Relaxed structures: Co5Ga3Sn2

One point defect at a time was put into Co5Ga3Sn2: Sn vacancy (8-fold site); Co-on-Sn antisite (11-fold site); Sn interstitial. The perfect cell has 40 atoms. Its lattice was held, and the atoms relaxed.

Co5Ga3Sn2 (P21/m), relaxed in r2SCAN:
{"group": "P2_1/m", "cell": {"a": 4.076, "b": 11.12, "c": 6.424, "beta": 108.5}, "sites": [["Co", "2e", 0.3364, 0.75, 0.6727], ["Co", "4f", 0.1586, 0.6238, 0.3171], ["Co", "4f", 0.4816, 0.1217, 0.9631], ["Ga", "2a", 0, 0, 0], ["Ga", "4f", 0.3321, 0.5263, 0.6643], ["Sn", "2e", 0.0347, 0.25, 0.0694], ["Sn", "2e", 0.2937, 0.25, 0.5875]]}

Co5Ga3Sn2 (started in P21/m), relaxed in PBEsol (doubtful: it relaxed to a cell whose proportions differ from the given one's by over 8%):
{"group": "Cmcm", "cell": {"a": 4.062, "b": 12.161, "c": 11.075}, "sites": [["Co", "4c", 0, 0.3366, 0.75], ["Co", "8f", 0, 0.1584, 0.6239], ["Co", "8f", 0, 0.4813, 0.1219], ["Ga", "4a", 0, 0, 0], ["Ga", "8f", 0, 0.3322, 0.5267], ["Sn", "4c", 0, 0.0351, 0.25], ["Sn", "4c", 0, 0.2931, 0.25]]}

Co5Ga3Sn2 (P21/m), relaxed in r2SCAN+rVV10:
{"group": "P2_1/m", "cell": {"a": 4.065, "b": 11.074, "c": 6.403, "beta": 108.51}, "sites": [["Co", "2e", 0.3364, 0.75, 0.6727], ["Co", "4f", 0.1584, 0.624, 0.3167], ["Co", "4f", 0.4816, 0.1219, 0.9631], ["Ga", "2a", 0, 0, 0], ["Ga", "4f", 0.332, 0.526, 0.6639], ["Sn", "2e", 0.035, 0.25, 0.07], ["Sn", "2e", 0.2934, 0.25, 0.587]]}

A neutral Sn vacancy (8-fold site) in Co5Ga3Sn2 (P21/m), 40-atom cell, spin-polarized, relaxed in r2SCAN:
39
Lattice="-2.0379 6.0924 0 8.1517 0 0 -4.0758 0 -11.1198" pbc="T T T"
Ga 0.012 0.024 -11.074
Ga 2.029 6.049 -11.084
Ga -0.012 4.007 -10.854
Ga -4.057 4.08 -10.857
Co 2.036 0.199 -9.739
Co -2.038 0.35 -9.734
Co -3.861 1.93 -9.592
Co -0.238 1.917 -9.565
Sn 2.028 2.399 -8.34
Co -4.073 3.982 -8.34
Co -0.029 4.016 -8.34
Sn -2.07 5.475 -8.34
Sn 2.061 5.55 -8.34
Co -0.238 1.917 -7.114
Co 4.29 1.93 -7.088
Co 2.036 0.199 -6.941
Co -2.038 0.35 -6.946
Ga -0.012 4.007 -5.826
Ga 4.095 4.08 -5.823
Ga 0.012 0.024 -5.606
Ga 2.029 6.049 -5.596
Ga 2.07 2.03 -5.327
Ga -2.048 2.178 -5.328
Co 2.029 4.111 -4.196
Co -2.019 4.243 -4.154
Co -0.005 5.852 -4.233
Co 4.081 5.982 -4.249
Sn -0.003 0.398 -2.752
Sn 4.073 0.398 -2.808
Co 2.041 1.984 -2.772
Co 6.117 1.984 -2.788
Sn 4.082 3.62 -2.819
Sn 0.006 3.62 -2.741
Co 6.104 4.111 -1.364
Co 2.056 4.243 -1.406
Co 4.071 5.852 -1.327
Co 0.005 5.982 -1.311
Ga 6.146 2.03 -0.233
Ga 2.028 2.178 -0.231

A neutral Sn vacancy (8-fold site) in Co5Ga3Sn2 (P21/m), 40-atom cell, spin-polarized, relaxed in PBEsol (doubtful: it relaxed to a cell whose proportions differ from the given one's by over 8%):
39
Lattice="-2.0309 6.0803 0 8.1236 0 0 -4.0618 0 -11.0754" pbc="T T T"
Ga 0.002 0.027 -11.058
Ga 4.058 0.011 -11.052
Ga -4.059 4.036 -10.775
Ga -0.003 4.017 -10.768
Co -2.019 0.263 -9.679
Co 2.013 0.258 -9.716
Co -3.866 1.938 -9.565
Co -0.203 1.907 -9.537
Sn 2.034 2.441 -8.307
Co -4.084 4.028 -8.307
Co 0.023 3.998 -8.307
Sn -2.015 5.45 -8.307
Sn 2.011 5.602 -8.307
Co -0.203 1.907 -7.076
Co 4.258 1.938 -7.048
Co -2.019 0.263 -6.934
Co 2.013 0.258 -6.898
Ga -0.003 4.017 -5.845
Ga 4.065 4.036 -5.838
Ga 0.002 0.027 -5.556
Ga 4.058 0.011 -5.561
Ga -2.037 2.091 -5.288
Ga 2.053 2.046 -5.237
Co -2.035 4.179 -4.165
Co 2.034 4.154 -4.185
Co -0.003 5.873 -4.214
Co 4.064 5.885 -4.221
Sn 0 0.432 -2.763
Sn 4.062 0.432 -2.775
Co 2.032 1.999 -2.751
Co 6.093 1.999 -2.787
Sn 0 3.588 -2.772
Sn 4.062 3.588 -2.765
Co 2.026 4.179 -1.373
Co 6.095 4.154 -1.352
Co 0.002 5.885 -1.317
Co 4.059 5.873 -1.323
Ga 6.114 2.046 -0.301
Ga 2.025 2.091 -0.25

A neutral Co-on-Sn antisite (11-fold site) in Co5Ga3Sn2 (P21/m), 40-atom cell, spin-polarized, relaxed in r2SCAN:
40
Lattice="-2.0379 6.0924 0 8.1517 0 0 -4.0758 0 -11.1198" pbc="T T T"
Ga -4.11 4.015 -10.856
Ga -2.024 5.905 -10.939
Ga 0.028 3.957 -10.828
Co -1.939 0.333 -9.671
Co 1.99 0.258 -9.701
Co -4.075 1.896 -9.723
Co -0.036 1.844 -9.626
Sn 2.067 2.617 -8.34
Sn -2.092 2.768 -8.34
Co -0.025 4.225 -8.34
Co -4.046 4.297 -8.34
Co -2.004 5.648 -8.34
Sn 2.038 5.725 -8.34
Co -0.036 1.844 -7.054
Co -1.939 0.333 -7.009
Co 1.99 0.258 -6.979
Co 4.076 1.896 -6.956
Ga 0.028 3.957 -5.851
Ga 4.041 4.015 -5.824
Ga -2.024 5.905 -5.741
Ga 4.08 0.007 -5.546
Ga 2.043 2.02 -5.257
Ga -2.074 2.086 -5.273
Co 4.085 5.887 -4.251
Co -2.015 4.2 -4.154
Co 2.01 4.167 -4.186
Co -0.008 5.776 -4.238
Sn 0.004 0.401 -2.809
Sn 4.08 0.401 -2.751
Co 2.039 1.972 -2.763
Co 6.115 1.972 -2.796
Sn 4.073 3.562 -2.837
Sn -0.003 3.562 -2.723
Co 2.061 4.2 -1.405
Co 6.085 4.167 -1.374
Co 4.067 5.776 -1.322
Co 0.009 5.887 -1.309
Ga 6.119 2.02 -0.303
Ga 2.001 2.086 -0.287
Ga 0.004 0.007 -0.013

A neutral Co-on-Sn antisite (11-fold site) in Co5Ga3Sn2 (P21/m), 40-atom cell, spin-polarized, relaxed in PBEsol (doubtful: it relaxed to a cell whose proportions differ from the given one's by over 8%):
40
Lattice="-2.0309 6.0803 0 8.1236 0 0 -4.0618 0 -11.0754" pbc="T T T"
Ga -2.036 5.915 -10.888
Ga -4.088 4.038 -10.782
Ga 0.02 3.991 -10.779
Co 2.001 0.224 -9.657
Co -4.055 1.947 -9.684
Co -1.997 0.265 -9.637
Co -0.004 1.869 -9.628
Sn 2.037 2.567 -8.307
Sn -2.036 2.666 -8.307
Co -4 4.229 -8.307
Co -0.059 4.207 -8.307
Sn 2.032 5.695 -8.307
Co -2.024 5.783 -8.307
Co 2.001 0.224 -6.956
Co -1.997 0.265 -6.976
Co -0.004 1.869 -6.985
Co 4.069 1.947 -6.93
Ga 0.02 3.991 -5.834
Ga 4.035 4.038 -5.831
Ga -2.036 5.915 -5.725
Ga 4.066 0.038 -5.535
Ga 2 2.017 -5.25
Ga -1.999 2.025 -5.25
Co -2.027 4.145 -4.16
Co 2.025 4.156 -4.184
Co -0.003 5.834 -4.228
Co 4.063 5.845 -4.216
Sn 0 0.399 -2.816
Co 2.03 1.967 -2.772
Co 6.092 1.967 -2.765
Sn -0.001 3.553 -2.76
Sn 4.061 3.553 -2.778
Sn 4.062 0.399 -2.721
Co 2.034 4.145 -1.378
Co 6.087 4.156 -1.353
Co 0.002 5.845 -1.322
Co 4.059 5.834 -1.31
Ga 2.063 2.025 -0.288
Ga 6.062 2.017 -0.287
Ga 0.004 0.038 -0.003
